Relaxed structures: Pnma TiSi(110) on Pm-3n Nb3Pt(110)

1 cell of TiSi(110) on 1 of Nb3Pt(110), with [001] along [001]; the film is strained by +3.4% and −2.0% in the plane and −0.3% along its normal. The learned potential PET-MAD placed the film on the substrate, for up to three pairs of terminations. DFT then relaxed up to 6 Å on each side of the interface, with the rest of the substrate held and the rest of the film rigid, and the same atoms of each slab alone.

The interface (24 Nb, 8 Pt, 16 Si and 16 Ti atoms), relaxed in r2SCAN+rVV10:
64
Lattice="5.1591 0 0 0 7.2961 0 0 0 40.32" pbc="T T F"
Nb 5.157 4.402 7.057
Nb 2.578 6.551 7.053
Nb 1.291 1.82 7.92
Nb 3.869 1.823 7.916
Nb 2.58 4.573 8.565
Nb 0 6.372 8.565
Pt 0 3.697 9.721
Pt 2.581 7.244 9.726
Nb 5.157 0.901 10.489
Nb 2.575 2.747 10.488
Nb 1.293 5.467 11.441
Nb 3.873 5.47 11.442
Nb 2.58 0.912 12.349
Nb 0 2.736 12.349
Pt 0 0 13.261
Pt 2.58 3.648 13.261
Nb 0 4.56 14.173
Nb 2.58 6.384 14.173
Nb 1.29 1.824 15.085
Nb 3.869 1.824 15.085
Nb 2.578 4.569 16.03
Nb 5.156 6.383 16.015
Pt 2.606 0.053 16.886
Pt 5.152 3.588 16.948
Nb 2.558 2.716 17.834
Nb 5.14 0.934 17.872
Nb 1.311 5.509 18.624
Nb 3.875 5.446 18.706
Nb 2.532 0.864 19.612
Nb 5.144 2.751 19.853
Pt 2.506 3.695 20.472
Pt 5.07 7.238 20.523
Si 0.312 4.984 21.046
Ti 2.59 6.289 21.529
Si 1.208 1.159 22.109
Ti 3.703 1.658 22.144
Si 3.77 4.132 22.527
Ti 1.128 3.515 23.034
Ti 5.067 6.228 23.425
Si 2.403 5.532 23.927
Si 5.045 1.355 24.202
Ti 2.492 0.686 24.523
Ti 3.796 3.45 25.036
Si 1.304 2.763 25.473
Si 3.881 5.911 25.73
Ti 1.205 5.207 26.156
Ti 5.076 0.691 26.638
Si 2.411 7.281 27.04
Si 4.992 3.123 27.326
Ti 2.5 2.417 27.727
Ti 3.79 5.191 28.197
Si 1.309 4.485 28.602
Si 3.9 0.321 28.877
Ti 1.224 6.909 29.322
Ti 5.088 2.393 29.794
Si 2.461 1.696 30.153
Si 4.999 4.843 30.447
Ti 2.506 4.125 30.844
Ti 3.752 6.864 31.286
Si 1.209 6.168 31.916
Si 3.798 1.917 32.224
Ti 1.182 1.388 32.268
Ti 5.069 4.014 32.787
Si 2.483 3.503 33.369

The strained slab of Pnma TiSi(110) alone (16 Si and 16 Ti atoms), relaxed in r2SCAN+rVV10:
32
Lattice="5.1591 0 0 0 7.2961 0 0 0 25.6" pbc="T T F"
Si 5.061 6.822 6.593
Ti 2.498 6.292 7.166
Si 1.231 1.111 7.717
Ti 3.761 1.628 7.683
Si 3.812 4.138 8.05
Ti 1.199 3.449 8.663
Ti 5.108 6.192 9.106
Si 2.439 5.475 9.51
Si 5.055 1.339 9.798
Ti 2.521 0.643 10.157
Ti 3.809 3.419 10.647
Si 1.315 2.719 11.094
Si 3.885 5.873 11.356
Ti 1.214 5.17 11.757
Ti 5.079 0.659 12.256
Si 2.414 7.249 12.657
Si 4.994 3.091 12.943
Ti 2.503 2.385 13.345
Ti 3.793 5.158 13.814
Si 1.312 4.453 14.219
Si 3.903 0.289 14.495
Ti 1.227 6.877 14.939
Ti 5.091 2.361 15.411
Si 2.463 1.663 15.77
Si 5.002 4.811 16.064
Ti 2.508 4.093 16.461
Ti 3.754 6.832 16.904
Si 1.212 6.136 17.533
Si 3.801 1.884 17.841
Ti 1.185 1.356 17.885
Ti 5.071 3.982 18.404
Si 2.486 3.471 18.987

The interface (24 Nb, 8 Pt, 16 Si and 16 Ti atoms), relaxed in r2SCAN+rVV10:
64
Lattice="5.1591 0 0 0 7.2961 0 0 0 40.32" pbc="T T F"
Nb 2.607 1.014 7.125
Nb 0.029 2.618 7.131
Pt 0.007 0.015 7.984
Pt 2.588 3.623 7.977
Nb 5.158 4.519 8.728
Nb 2.575 6.427 8.725
Nb 1.295 1.821 9.751
Nb 3.875 1.83 9.751
Nb 2.575 4.619 10.56
Nb 5.155 6.319 10.572
Pt 0.003 3.664 11.517
Pt 2.58 7.28 11.513
Nb 0 0.912 12.409
Nb 2.58 2.736 12.409
Nb 1.29 5.472 13.321
Nb 3.869 5.472 13.321
Nb 2.58 0.912 14.233
Nb 0 2.736 14.233
Pt 0 0 15.145
Pt 2.58 3.648 15.145
Nb 5.153 4.585 16.084
Nb 2.587 6.365 16.056
Nb 1.299 1.824 16.938
Nb 3.869 1.824 16.975
Nb 2.548 4.578 17.9
Nb 0.018 6.402 17.903
Pt 0.021 3.664 18.765
Pt 2.533 7.295 18.77
Nb 5.142 0.992 19.644
Nb 2.537 2.722 19.64
Nb 3.89 5.454 20.435
Nb 1.336 5.412 20.862
Ti 2.56 0.757 21.526
Si 5.154 0.037 21.937
Si 2.715 3.389 22.072
Ti 0.058 2.628 22.342
Ti 3.886 5.425 23.198
Si 1.226 4.707 23.425
Si 3.793 0.606 23.768
Ti 1.302 7.173 24.162
Ti 2.606 2.683 24.598
Si 0.111 2.003 24.985
Si 2.635 5.103 25.352
Ti 5.151 4.428 25.708
Ti 3.868 7.198 26.221
Si 1.199 6.508 26.608
Si 3.795 2.35 26.887
Ti 1.283 1.649 27.302
Ti 2.582 4.438 27.793
Si 0.092 3.734 28.194
Si 2.666 6.866 28.466
Ti 5.154 6.176 28.84
Ti 3.862 1.628 29.389
Si 1.235 0.94 29.77
Si 3.753 4.058 30.001
Ti 1.285 3.354 30.453
Ti 2.566 6.123 30.908
Si 0.043 5.447 31.264
Si 2.631 1.198 31.835
Ti 0 0.575 31.945
Ti 3.88 3.373 32.401
Si 1.199 2.65 33.031
Ti 1.384 5.122 33.294
Si 3.971 5.84 33.261

The strained slab of Pnma TiSi(110) alone (16 Si and 16 Ti atoms), relaxed in r2SCAN+rVV10:
32
Lattice="5.1591 0 0 0 7.2961 0 0 0 25.6" pbc="T T F"
Ti 2.459 0.87 7.022
Si 5.02 0.142 7.063
Si 2.658 3.334 7.301
Ti 5.117 2.611 7.907
Ti 3.858 5.42 8.372
Si 1.221 4.786 8.489
Si 3.805 0.551 9.062
Ti 1.286 7.178 9.387
Ti 2.557 2.628 9.89
Si 0.069 1.946 10.331
Si 2.594 5.064 10.556
Ti 5.122 4.39 10.945
Ti 3.842 7.137 11.48
Si 1.177 6.456 11.85
Si 3.756 2.3 12.167
Ti 1.26 1.598 12.559
Ti 2.559 4.387 13.05
Si 0.069 3.682 13.451
Si 2.644 6.815 13.722
Ti 5.132 6.125 14.096
Ti 3.839 1.577 14.646
Si 1.212 0.888 15.026
Si 3.731 4.007 15.258
Ti 1.262 3.303 15.71
Ti 2.543 6.072 16.165
Si 0.02 5.396 16.52
Si 2.608 1.146 17.091
Ti 5.136 0.524 17.201
Ti 3.858 3.322 17.657
Si 1.177 2.598 18.287
Si 3.949 5.789 18.517
Ti 1.361 5.071 18.551

The interface (24 Nb, 8 Pt, 16 Si and 16 Ti atoms), relaxed in r2SCAN+rVV10:
64
Lattice="5.1591 0 0 0 7.2961 0 0 0 40.32" pbc="T T F"
Nb 1.291 1.826 7.27
Nb 3.869 1.814 7.269
Nb 2.585 4.58 7.977
Nb 0.003 6.351 7.981
Pt 5.155 3.736 8.772
Pt 2.574 7.199 8.77
Nb 5.154 0.879 9.745
Nb 2.575 2.762 9.744
Nb 1.295 5.465 10.67
Nb 3.875 5.473 10.673
Nb 2.573 0.902 11.528
Nb 5.155 2.745 11.53
Pt 0 0 12.464
Pt 2.58 3.648 12.464
Nb 0 4.56 13.376
Nb 2.58 6.384 13.376
Nb 1.29 1.824 14.288
Nb 3.869 1.824 14.288
Nb 2.58 4.56 15.2
Nb 0 6.384 15.2
Pt 2.604 0.033 16.08
Pt 5.154 3.631 16.111
Nb 5.146 0.922 17.052
Nb 2.576 2.734 17.054
Nb 1.297 5.519 17.847
Nb 3.85 5.451 17.952
Nb 2.546 0.837 18.863
Nb 0.047 2.665 18.86
Pt 2.546 3.627 19.74
Pt 5.083 0.045 19.788
Nb 0.04 4.756 20.28
Nb 2.504 6.323 20.908
Si 1.208 1.252 21.427
Ti 3.74 1.79 21.413
Si 3.621 4.207 22.098
Ti 1.077 3.567 22.48
Ti 4.953 6.351 22.823
Si 2.263 5.65 23.363
Si 4.962 1.459 23.583
Ti 2.414 0.796 23.919
Ti 3.691 3.533 24.523
Si 1.198 2.844 24.908
Si 3.783 6.001 25.157
Ti 1.105 5.299 25.582
Ti 4.981 0.773 26.058
Si 2.324 0.098 26.43
Si 4.901 3.213 26.774
Ti 2.396 2.526 27.154
Ti 3.695 5.314 27.645
Si 1.205 4.61 28.046
Si 3.78 0.446 28.317
Ti 1.108 7.053 28.691
Ti 4.975 2.505 29.241
Si 2.348 1.816 29.621
Si 4.867 4.935 29.853
Ti 2.398 4.231 30.304
Ti 3.679 6.999 30.759
Si 1.156 6.324 31.115
Si 3.744 2.074 31.686
Ti 1.113 1.452 31.796
Ti 4.994 4.25 32.252
Si 2.313 3.526 32.882
Ti 2.497 5.998 33.146
Si 5.085 6.716 33.112
